Relaxed point defects in LiBi3S5 (C2/m)

Each is one defect in a periodic cell, named by the atoms that it adds and removes. Nearby atoms may have rearranged, and its site needn't be the most stable one. Unless it was free, the lattice is the bulk crystal's, which may come from another functional.

Li in place of one S atom (Bi30Li11S49, charge -1), loosely relaxed in r2SCAN:
90
Lattice="6.5693 -10.016 -0.0205 6.5693 10.016 -0.0205 -1.2685 0 16.7005" pbc="T T T"
Li 6.594 -6.073 -0.021
Li 6.551 2.588 0.011
S 8.489 -0.02 0.447
S 8.419 -4.028 0.476
S 1.831 -2.02 0.521
S 1.827 2.004 0.51
S 8.467 4.063 0.51
Bi 10.146 -1.98 1.689
Bi 3.564 0.021 1.68
Bi 10.156 1.977 1.708
Bi 3.544 4.013 1.717
Bi 3.563 -3.981 1.761
S 5.423 -6.014 2.213
S 5.443 -1.974 2.159
S 11.98 -0.005 2.168
S 5.418 2.015 2.162
S 5.415 5.994 2.187
S 8.325 -4.028 4.013
S 1.761 -2.046 4.039
S 8.324 -0.014 3.999
S 8.312 3.973 4.005
S 1.853 1.938 4.144
Bi 6.537 -2.02 4.64
Bi 6.512 -6.011 4.683
Bi 6.513 2.007 4.668
Bi 6.533 6.002 4.653
Bi 0.001 -0.06 4.776
S 4.835 -4.063 5.742
S 4.842 -8.033 5.898
S 4.835 -0.011 5.917
S 4.84 3.953 5.922
S 4.828 7.984 5.875
Bi 9.501 -4.047 6.525
Bi 9.488 -0.013 6.494
Bi 9.504 3.99 6.495
Bi 2.962 -1.986 6.614
Bi 2.876 1.911 6.594
S 7.764 -2.043 7.328
S 1.147 -0.074 7.331
S 7.741 2.002 7.323
S 7.743 6.005 7.332
S 7.716 -6.031 7.366
Li 6.011 4.401 8.244
Li 5.871 -4.052 8.302
Li 5.839 8.088 8.347
Li 5.806 -7.968 8.38
Li 5.617 -0.136 8.502
S 4.353 -2.252 9.012
S 10.661 0 9.127
S 4.143 5.964 9.15
S 4.086 -6.023 9.156
S 3.828 1.43 9.596
Bi 8.849 2.051 10.047
Bi 2.325 -3.903 10.076
Bi 8.862 -1.989 10.057
Bi 2.302 3.929 10.13
S 7.072 4.103 10.59
S 7.134 -4.117 10.705
S 7.062 -0.024 10.676
S 6.933 7.995 10.707
S 6.893 -7.895 10.768
Bi 2.891 0.122 11.638
Bi 5.175 -1.942 11.712
Bi 11.89 0.015 11.826
Bi 5.353 6.059 11.812
Bi 5.294 -5.998 11.862
Bi 5.194 2.017 12.021
S 3.408 -3.885 12.533
S 10.08 -1.984 12.491
S 10.034 2.02 12.496
S 3.446 4.028 12.565
S 6.363 -1.913 14.309
S -0.188 -0.003 14.328
S 6.362 5.956 14.347
S 6.325 -5.974 14.359
S 6.409 1.993 14.473
Bi 8.207 -3.968 14.819
Bi 8.463 -0.016 14.844
Bi 1.615 2.079 14.834
Bi 1.606 -2.109 14.865
Bi 8.292 3.997 14.868
Li 5.491 0.018 15.366
S 9.974 -2.035 16.03
S 3.256 0.007 15.974
S 3.359 -4.015 16.088
S 9.995 2.023 16.059
S 3.331 4.054 16.052
Li 5.29 -2.493 16.656
Li -1.229 0.032 16.694
Li 5.311 6.05 16.65

Li in place of one S atom (Bi30Li11S49, charge -3), loosely relaxed in r2SCAN:
90
Lattice="6.5693 -10.016 -0.0205 6.5693 10.016 -0.0205 -1.2685 0 16.7005" pbc="T T T"
Li 6.641 -6.161 -0.017
Li 6.63 -2.137 0.049
S 8.486 -4.089 0.524
S 8.506 -0.06 0.561
S 1.863 1.92 0.621
S 8.531 3.987 0.587
S 1.89 -2.05 0.654
Bi 10.215 -2.089 1.694
Bi 10.217 1.881 1.722
Bi 3.561 3.93 1.723
Bi 3.548 -0.024 1.82
Bi 3.622 -4.125 1.855
S 5.495 -6.052 2.245
S 12.057 -0.086 2.168
S 5.483 1.958 2.23
S 5.47 -2.011 2.298
S 5.488 5.925 2.257
S 1.767 2.075 4.017
S 8.391 -3.972 4.059
S 1.801 -1.937 4.07
S 8.394 0.053 4.056
S 8.39 4.088 4.068
Bi 6.624 -5.98 4.702
Bi 6.577 -1.972 4.688
Bi 0.051 0.056 4.714
Bi 6.564 2.042 4.667
Bi 6.584 6.065 4.676
S 4.86 -7.932 5.924
S 4.874 -3.926 5.903
S 4.908 0.067 5.852
S 4.905 4.074 5.87
S 4.875 8.089 5.913
Bi 9.557 0.065 6.532
Bi 9.576 -3.957 6.579
Bi 2.994 -1.917 6.627
Bi 3.023 2.078 6.609
Bi 9.564 4.078 6.567
S 1.171 0.091 7.292
S 7.807 -5.947 7.383
S 7.818 -1.953 7.409
S 7.796 2.086 7.399
S 7.798 6.124 7.418
Li 5.925 -7.953 8.347
Li 5.874 -3.901 8.375
Li 5.857 0.082 8.404
Li 5.873 4.125 8.395
Li 5.916 8.15 8.355
S 4.259 2.083 9.022
S 4.251 -1.89 9.134
S 4.161 -5.903 9.196
S 10.755 0.072 9.161
S 4.268 6.018 9.166
Bi 2.354 -3.956 10.127
Bi 8.897 -1.897 10.081
Bi 2.566 0.22 10.086
Bi 8.811 2.093 10.125
Bi 2.451 4.134 10.176
S 7.139 -4.007 10.633
S 7.061 -7.908 10.666
S 7.166 0.015 10.691
S 7.122 4.132 10.693
S 0.535 -1.876 10.779
Bi 11.813 0.104 11.836
Bi 5.389 -5.905 11.93
Bi 5.315 5.98 12.014
Bi 5.292 -1.827 12.066
S 10.133 -1.906 12.544
S 10.101 2.123 12.545
S 3.532 -3.941 12.597
S 3.442 4.263 12.624
Li 1.509 -0.936 12.674
Bi 3.902 0.731 12.727
S -0.081 -0.086 14.308
S 6.43 -6.039 14.374
S 6.523 1.977 14.381
S 6.449 5.921 14.444
S 6.45 -2.031 14.455
Bi 8.359 -4.086 14.868
Bi 8.241 0.021 14.872
Bi 1.725 1.887 14.918
Bi 8.254 3.834 14.889
Bi 1.893 -2.222 15.154
S 10.055 -2.116 16.081
S 10.058 1.947 16.097
S 3.444 3.942 16.107
S 3.524 -4.007 16.235
S 3.405 -0.041 16.171
Li 5.412 1.953 16.642
Li 5.318 9.909 16.61
Li 5.267 5.967 16.662

Li in place of one S atom (Bi30Li11S49, charge +2, atomic moments summing to 0.6 μB), loosely relaxed in r2SCAN:
90
Lattice="6.5693 -10.016 -0.0205 6.5693 10.016 -0.0205 -1.2685 0 16.7005" pbc="T T T"
Li 6.555 -6.064 0.008
Li 6.559 -2.537 -0.009
Li 0.028 -0.004 0.047
Li 6.559 2.533 -0.005
Li 6.556 6.062 0.007
S 8.469 -0.005 0.436
S 8.451 -4.025 0.52
S 8.452 4.014 0.518
S 1.823 -2.017 0.557
S 1.822 2.005 0.56
Bi 10.086 -2.03 1.735
Bi 3.572 -0.006 1.729
Bi 10.085 2.018 1.735
Bi 3.537 -3.986 1.792
Bi 3.538 3.975 1.793
S 5.395 -6.008 2.236
S 5.433 -2.005 2.18
S 11.974 -0.005 2.235
S 5.434 1.993 2.18
S 5.395 5.997 2.236
S 8.297 -4.006 4.032
S 8.299 -0.007 4.019
S 8.295 3.993 4.031
S 1.724 -2.02 4.052
S 1.724 2.004 4.052
Bi 6.511 1.996 4.65
Bi 6.504 -6.015 4.666
Bi 6.509 -2.008 4.65
Bi -0.096 -0.005 4.664
Bi 6.504 6.007 4.668
S 4.784 -3.996 5.873
S 11.373 -2.002 5.863
S 4.778 -0.005 5.876
S 11.371 1.994 5.859
S 4.78 3.987 5.872
Bi 9.469 -4.008 6.513
Bi 2.929 -2.047 6.508
Bi 9.486 -0.007 6.501
Bi 2.931 2.034 6.509
Bi 9.468 3.999 6.513
S 7.715 -5.992 7.414
S 7.71 -2.011 7.393
S 7.713 2.009 7.393
S 7.713 5.991 7.415
S 1.17 -0.006 7.602
Li 5.915 -7.99 8.304
Li 5.936 -3.968 8.268
Li 5.868 -0.008 8.286
Li 5.933 3.958 8.269
Li 5.914 7.985 8.312
S 4.111 -6.025 9.192
S 4.096 -2.042 9.167
S 10.696 -0.006 9.152
S 4.103 2.031 9.163
S 4.112 6.015 9.193
Bi 8.946 -1.998 10.036
Bi 2.314 0.003 10.014
Bi 8.949 1.992 10.036
Bi 2.349 -4.006 10.096
Bi 2.345 4.003 10.09
S 7.062 -8.019 10.709
S 0.503 -2.002 10.749
S 7.031 -0.002 10.669
S 6.977 -3.92 10.753
S 6.975 3.909 10.755
Bi 5.353 -1.957 11.889
Bi 11.898 -0.003 11.92
Bi 5.355 1.957 11.885
Bi 5.304 -5.996 11.95
Bi 5.302 5.984 11.952
S 10.105 -2.002 12.533
S 10.104 2 12.534
S 3.548 3.993 12.549
S 3.55 -3.997 12.551
S 6.433 -1.965 14.339
S 6.433 1.955 14.335
S 6.347 -5.947 14.419
S -0.229 -0.006 14.417
S 6.347 5.933 14.419
Bi 8.309 -4.015 14.89
Bi 1.594 -2.063 14.908
Bi 8.53 -0.004 14.888
Bi 1.596 2.053 14.913
Bi 8.311 4.005 14.89
Li 5.5 -0.003 15.335
S 3.262 -0.006 16.02
S 3.335 -4.03 16.118
S 10 -2.021 16.117
S 10.001 2.011 16.117
S 3.334 4.019 16.119

Li in place of one S atom (Bi30Li11S49, charge -2, atomic moments summing to 0.7 μB), relaxed in r2SCAN:
90
Lattice="6.5693 -10.016 -0.0205 6.5693 10.016 -0.0205 -1.2685 0 16.7005" pbc="T T T"
Li 6.564 -9.995 0.026
S 8.462 0.002 0.426
S 8.415 -4.054 0.479
S 8.42 4.055 0.481
S 1.798 -2.002 0.554
S 1.794 1.997 0.558
Bi 3.533 -3.972 1.739
Bi 10.136 -1.972 1.701
Bi 3.507 0.017 1.72
Bi 10.138 1.993 1.701
Bi 3.538 4.005 1.738
S 5.415 1.997 2.143
S 5.402 -6.007 2.198
S 5.413 -1.991 2.152
S 11.937 0.002 2.2
S 5.398 6.013 2.195
S 8.329 -4.039 3.998
S 8.331 -0.031 3.987
S 8.325 3.975 3.997
S 1.802 -2.023 4.067
S 1.789 1.956 4.055
Bi 6.508 -2.04 4.648
Bi 6.514 2.007 4.637
Bi 6.553 -6.059 4.665
Bi 6.546 6.029 4.674
Bi 0.074 -0.013 4.79
S 4.842 -4.04 5.805
S 4.825 3.98 5.771
S 4.851 -8.037 5.9
S 4.847 -0.038 5.88
S 4.848 7.967 5.905
Bi 9.513 -4.026 6.487
Bi 9.5 -0.014 6.459
Bi 9.508 3.996 6.49
Bi 2.973 -1.992 6.665
Bi 2.979 1.964 6.67
S 7.742 -6.05 7.348
S 7.76 -2.047 7.305
S 7.763 1.984 7.299
S 1.171 -0.03 7.36
S 7.72 5.966 7.353
Li 5.834 -3.957 8.346
Li 5.839 4.039 8.332
Li 5.873 -8.014 8.381
Li 5.898 8.098 8.363
Li 5.667 -0.014 8.461
S 4.116 -6.022 9.143
S 4.272 -2.1 9.098
S 10.667 -0.01 9.137
S 4.322 2.141 9.07
S 4.113 5.98 9.151
Bi 2.352 -3.926 10.076
Bi 8.85 -2.023 10.057
Bi 8.856 2.018 10.052
Bi 2.367 3.924 10.063
S 6.987 -8.013 10.75
S 7.101 -4.105 10.664
S 7.048 -0.01 10.674
S 7.127 4.106 10.686
S 6.977 7.983 10.725
Bi 5.358 -6.056 11.793
Bi 11.925 0.005 11.802
Bi 5.177 1.999 11.844
Bi 5.353 6.049 11.799
Bi 5.17 -1.998 11.855
Bi 2.936 -0.008 12.35
S 3.466 -4.006 12.519
S 10.058 -2.006 12.474
S 10.064 1.994 12.469
S 3.462 4.001 12.517
S 6.316 -5.968 14.339
S 6.32 5.972 14.344
S 6.351 -1.961 14.365
S -0.3 0.002 14.403
S 6.351 1.964 14.358
Bi 8.216 -4.006 14.828
Bi 8.45 0.002 14.84
Bi 8.219 4.013 14.83
Bi 1.557 -2.031 14.851
Bi 1.553 2.039 14.859
Li 5.441 0.005 15.373
S 9.955 -2.023 16.037
S 3.209 0.002 16.003
S 9.96 2.029 16.038
S 3.312 -4.02 16.06
S 3.311 4.029 16.056
Li 5.29 -6.067 16.661
Li 5.273 -2.562 16.664
Li 5.269 2.583 16.652
Li 5.294 6.083 16.659

Li in place of one Bi atom (Bi29Li11S50, charge -2), relaxed in r2SCAN:
90
Lattice="6.5693 -10.016 -0.0205 6.5693 10.016 -0.0205 -1.2685 0 16.7005" pbc="T T T"
S 8.46 -4.015 0.509
S 1.909 -2 0.524
S 8.461 -0.001 0.524
S 1.911 2 0.522
S 8.459 4.014 0.51
Bi 3.578 -4.01 1.726
Bi 10.174 -1.986 1.719
Bi 3.573 0.001 1.727
Bi 10.172 1.989 1.716
Bi 3.58 4.012 1.725
S 5.459 -6.013 2.239
S 5.453 -2.007 2.248
S 12.026 0.001 2.228
S 5.453 2.006 2.248
S 5.461 6.015 2.239
S 8.324 -4.023 4.076
S 1.754 -1.998 4.108
S 8.317 -0.005 4.075
S 1.751 1.988 4.106
S 8.324 4.014 4.077
Bi 6.533 -6.02 4.712
Bi 6.514 -2.01 4.706
Bi 6.513 2.007 4.705
Bi 6.533 6.018 4.711
Bi 0.002 -0.001 4.789
S 4.805 -8.009 5.944
S 4.821 -4.008 5.918
S 4.843 -0.002 5.935
S 4.821 4.002 5.919
S 4.807 8.004 5.94
Bi 9.503 -4.027 6.567
Bi 9.492 -0.006 6.564
Bi 9.501 4.024 6.572
Bi 2.919 -1.981 6.66
Bi 2.916 1.971 6.659
S 7.732 -6.036 7.426
S 7.736 -2.015 7.434
S 7.737 2.012 7.432
S 7.732 6.041 7.424
S 1.169 0 7.472
Li 5.914 -8.029 8.393
Li 5.79 -3.843 8.431
Li 5.81 -0.005 8.415
Li 5.786 3.84 8.433
Li 5.914 8.019 8.39
S 4.138 -5.998 9.215
S 4.125 -1.993 9.215
S 10.703 -0.005 9.192
S 4.122 1.988 9.217
S 4.139 5.991 9.214
Bi 2.357 -3.928 10.134
Bi 8.92 -2.028 10.116
Li 2.563 0.009 10.131
Bi 8.921 2.025 10.116
Bi 2.356 3.928 10.14
S 7.071 0.002 10.728
S 7.073 4.018 10.747
S 7.036 -7.999 10.761
S 7.072 -4.017 10.758
S 7.033 7.998 10.758
Bi 5.412 -6.062 11.898
Bi 5.239 -1.95 11.942
Bi 12.004 0 11.903
Bi 5.236 1.943 11.943
Bi 5.41 6.054 11.895
S 3.499 0 12.492
S 3.52 -3.958 12.585
S 10.144 -1.988 12.551
S 10.139 1.995 12.552
S 3.518 3.958 12.583
S 6.451 -6.035 14.379
S 6.415 -2.006 14.398
S -0.113 -0.001 14.409
S 6.415 2.006 14.396
S 6.453 6.034 14.378
Bi 8.287 -3.998 14.867
Bi 1.772 -2.003 14.881
Bi 8.268 0.002 14.875
Bi 1.773 2.003 14.878
Bi 8.287 3.998 14.87
S 3.434 -4.011 16.103
S 9.993 -2.004 16.078
S 3.45 0.001 16.116
S 9.995 2.005 16.078
S 3.436 4.01 16.103
Li 11.863 0.002 16.64
Li 5.31 -6.017 16.652
Li 5.313 -2.008 16.67
Li 5.314 2.006 16.67
Li 5.31 6.018 16.651

Bi in place of one S atom (Bi31Li10S49, charge -1), loosely relaxed in r2SCAN:
90
Lattice="6.5693 -10.016 -0.0205 6.5693 10.016 -0.0205 -1.2685 0 16.7005" pbc="T T T"
Li 6.545 -5.984 -0.005
Li 6.517 -1.983 -0.013
Li 13.089 0.004 -0.013
Li 6.53 2.018 -0.005
Li 6.547 5.988 -0.005
S 8.442 -4.023 0.534
S 8.441 0 0.522
S 8.44 4.023 0.534
S 1.801 -2.009 0.664
S 1.805 2.011 0.659
Bi 10.125 -1.984 1.735
Bi 10.127 1.987 1.735
Bi 3.539 -4.02 1.794
Bi 3.499 0.004 1.847
Bi 3.538 4.026 1.791
S 5.427 -6.013 2.25
S 11.967 0.001 2.203
S 5.414 -1.995 2.273
S 5.415 1.997 2.273
S 5.428 6.015 2.25
S 8.331 -4.021 4.049
S 8.333 4.009 4.049
S 1.761 -2.016 4.076
S 8.333 -0.006 4.056
S 1.76 2.004 4.074
Bi 6.537 -6.016 4.673
Bi 6.526 -2.01 4.677
Bi -0.013 -0.002 4.72
Bi 6.525 2.006 4.678
Bi 6.538 6.011 4.672
S 4.825 -8.017 5.898
S 4.832 -4.013 5.885
S 4.841 -0.002 5.869
S 4.832 4.006 5.887
S 4.825 8.011 5.894
Bi 9.522 -4.013 6.534
Bi 9.516 -0.004 6.536
Bi 9.522 4.005 6.532
Bi 2.965 -2.002 6.582
Bi 2.964 1.993 6.58
S 1.14 -0.001 7.308
S 7.761 -6.015 7.411
S 7.761 -2.009 7.426
S 7.761 2.009 7.425
S 7.762 6.017 7.412
Li 5.934 -8.011 8.306
Li 5.941 -4.003 8.329
Li 5.942 4.01 8.33
Li 5.936 8.015 8.301
Li 5.904 -0.004 8.351
S 4.242 -1.988 9.134
S 4.234 1.983 9.139
S 4.188 -6.006 9.172
S 10.731 -0.005 9.177
S 4.186 5.998 9.172
Bi 2.411 -3.994 10.073
Bi 8.95 -2.004 10.077
Bi 2.409 -0.003 10.065
Bi 8.949 2.006 10.078
Bi 2.411 3.995 10.074
S 7.16 -4.093 10.694
S 0.5 -1.992 10.676
S 7.135 0.001 10.741
S 0.504 1.989 10.68
S 7.166 4.097 10.692
Bi 5.384 -6.012 11.925
Bi 11.948 -0.001 11.936
Bi 5.383 6.009 11.928
Bi 5.363 -2.015 12
Bi 5.362 2.009 12.001
S 10.151 -2.002 12.54
S 10.15 2.004 12.54
S 3.593 -4.038 12.562
S 3.589 4.041 12.562
Bi 3.336 0.001 12.888
S 6.376 -5.981 14.412
S 6.442 -2.016 14.441
S 6.44 2.018 14.443
S 6.376 5.981 14.411
S -0.23 0.002 14.473
Bi 8.296 -4.003 14.908
Bi 8.31 0.003 14.901
Bi 8.296 4.008 14.909
Bi 1.634 -2.026 15.027
Bi 1.634 2.033 15.022
S 9.971 -2.015 16.1
S 9.971 2.018 16.1
S 3.389 -3.974 16.16
S 3.325 -0.001 16.207
S 3.392 3.977 16.159

Bi in place of one Li atom (Bi61Li19S100, charge +2), relaxed in r2SCAN:
180
Lattice="-6.5693 -14.0224 0.0205 -5.3008 2.0032 -16.68 13.1385 -12.0192 -0.041" pbc="T T T"
Li 1.27 -19.976 -16.697
Li -5.269 -14.024 -16.674
Li -5.267 -10.019 -16.672
S 3.146 -14.016 -16.175
S 3.115 -10.017 -16.157
S 3.145 -6.016 -16.172
S 3.161 -18.039 -16.136
S -3.418 -16.027 -16.131
S -3.414 -12.022 -16.124
S -9.961 -10.004 -16.116
S -3.419 -8.009 -16.13
S -3.409 -3.994 -16.115
S -3.389 -0.009 -16.136
Bi 4.83 -16.004 -14.954
Bi -1.724 -18.007 -14.927
Bi -1.746 -14.019 -14.925
Bi 4.735 -12.057 -14.936
Bi -1.736 -10.026 -14.926
Bi 4.735 -7.955 -14.937
Bi -1.753 -6.049 -14.932
Bi -1.673 -2.088 -14.873
Bi -8.152 -12.02 -14.848
Bi -8.25 -7.931 -14.847
S 6.687 -13.998 -14.451
S 0.12 -20.05 -14.429
S 0.144 -16.031 -14.438
S -6.384 -14.044 -14.399
S 0.139 -12.025 -14.439
S -6.387 -9.986 -14.399
S 0.142 -8.016 -14.434
S -6.42 -5.989 -14.413
S 0.155 -4.02 -14.43
S 6.574 -10.015 -14.271
S 3.012 -22.038 -12.593
S 3.011 -18.039 -12.61
S -3.557 -16.031 -12.582
S 3.003 -14.019 -12.618
S -3.549 -12.021 -12.579
S 2.999 -10.016 -12.615
S -3.559 -8.011 -12.58
S 3.004 -6.016 -12.611
S -3.571 -4.008 -12.589
S -3.56 -0.003 -12.577
Bi 1.205 -20.044 -11.995
Bi 1.207 -16.038 -11.995
Bi 1.201 -12.022 -11.996
Bi 1.198 -8.012 -11.99
Bi 1.225 -4.005 -11.967
Bi -5.375 -2.006 -11.969
Bi -5.328 -14.018 -11.938
Bi -5.33 -10.02 -11.937
Bi 7.833 -10.013 -11.871
Bi -5.34 -6.005 -11.935
S -0.494 -18.028 -10.768
S 6.068 -16.026 -10.789
S -0.495 -14.028 -10.767
S -7.071 -12.022 -10.762
S 6.079 -12.022 -10.761
S -0.499 -10.017 -10.761
S 6.082 -8.012 -10.759
S -0.497 -6.01 -10.762
S -0.5 -2.009 -10.776
S -7.065 -8.013 -10.744
Bi 4.217 -22.02 -10.125
Bi 4.189 -18.03 -10.136
Bi -2.363 -16.031 -10.105
Bi 4.189 -14.024 -10.135
Bi -2.362 -12.025 -10.098
Bi 4.19 -10.019 -10.14
Bi -2.364 -8.016 -10.106
Bi 4.196 -6.014 -10.13
Bi -2.376 -4.013 -10.108
Bi -2.368 -0.017 -10.131
S 2.434 -20.032 -9.229
S 2.429 -16.027 -9.24
S -4.135 -14.027 -9.209
S 2.426 -12.021 -9.24
S -4.136 -10.018 -9.208
S 8.999 -10.02 -9.248
S 2.432 -8.012 -9.237
S -4.149 -6.012 -9.22
S 2.43 -4.015 -9.237
S -4.142 -2.006 -9.222
Li 0.636 -18.029 -8.353
Li 7.202 -16.024 -8.377
Li 0.634 -14.024 -8.352
Li 7.205 -12.025 -8.354
Li 0.633 -2.011 -8.366
Li 0.637 -22.028 -8.335
Li -5.935 -12.014 -8.347
Li 0.636 -10.015 -8.349
Li -5.932 -8.015 -8.324
Li 0.634 -6.01 -8.348
S 5.412 -22.033 -7.479
S -1.16 -20.024 -7.464
S 5.419 -18.027 -7.481
S -1.161 -16.027 -7.464
S -7.729 -14.019 -7.453
S 5.406 -14.021 -7.493
S -1.156 -12.018 -7.461
S 5.405 -10.012 -7.492
S -1.159 -8.012 -7.461
S -1.164 -4.007 -7.472
Bi 3.637 -24.021 -6.57
Bi 3.647 -20.026 -6.593
Bi -2.926 -18.025 -6.571
Bi 3.634 -16.023 -6.596
Bi -2.92 -14.02 -6.56
Bi 3.632 -12.014 -6.603
Bi -2.919 -10.015 -6.567
Bi 3.633 -8.008 -6.596
Bi -2.919 -6.009 -6.565
Bi -2.947 -2.019 -6.577
S 8.335 -16.026 -5.957
S 1.771 -22.03 -5.925
S 1.767 -18.029 -5.939
S -4.812 -16.027 -5.943
S 1.769 -14.022 -5.94
S -4.809 -12.017 -5.941
S 8.341 -12.018 -5.939
S 1.765 -10.011 -5.935
S -4.798 -8.013 -5.912
S 1.764 -6.011 -5.933
Bi 6.61 -18.034 -4.766
Bi -6.563 -14.025 -4.831
Bi 6.6 -14.019 -4.764
Bi 6.598 -10.021 -4.763
Bi 6.645 -22.034 -4.732
Bi 0.045 -20.035 -4.733
Bi 0.072 -16.027 -4.711
Bi 0.069 -12.017 -4.705
Bi 0.063 -8.001 -4.706
Bi 0.065 -3.995 -4.706
S 4.83 -24.036 -4.124
S 4.841 -20.031 -4.112
S -1.734 -18.023 -4.09
S 4.829 -16.028 -4.121
S -1.728 -14.024 -4.086
S 4.819 -12.018 -4.122
S -1.732 -10.02 -4.083
S 4.828 -8.007 -4.119
S -1.74 -6 -4.091
S -1.742 -2.001 -4.108
S -5.303 -14.024 -2.431
S 1.116 -20.019 -2.271
S 7.69 -18.05 -2.288
S 1.129 -16.023 -2.267
S 7.658 -14.053 -2.302
S 1.132 -12.014 -2.263
S -5.416 -10.041 -2.25
S 7.655 -9.995 -2.302
S 1.127 -8.008 -2.263
S 1.151 -3.99 -2.272
Bi 9.521 -16.107 -1.854
Bi 9.423 -12.02 -1.853
Bi 2.945 -21.952 -1.828
Bi 3.023 -17.99 -1.769
Bi -3.464 -16.084 -1.765
Bi 3.006 -14.013 -1.775
Bi -3.464 -11.982 -1.766
Bi 3.016 -10.02 -1.777
Bi 2.995 -6.033 -1.775
Bi -3.559 -8.034 -1.747
S 4.659 -24.031 -0.566
S 4.68 -20.045 -0.587
S 4.69 -16.03 -0.571
S 11.232 -14.036 -0.586
S 4.684 -12.017 -0.577
S 4.689 -8.013 -0.57
S -1.89 -6.001 -0.565
S -1.874 -18.023 -0.53
S -1.844 -14.023 -0.544
S -1.875 -10.023 -0.526
Li 6.554 -18.046 -0.021
Bi -6.567 -14.022 0.019
Li 6.537 -14.02 -0.03
Li 6.54 -10.015 -0.027
Li 0.018 -7.996 0
Li 6.57 -6.01 -0.021
Li 0.004 -4.058 -0.002
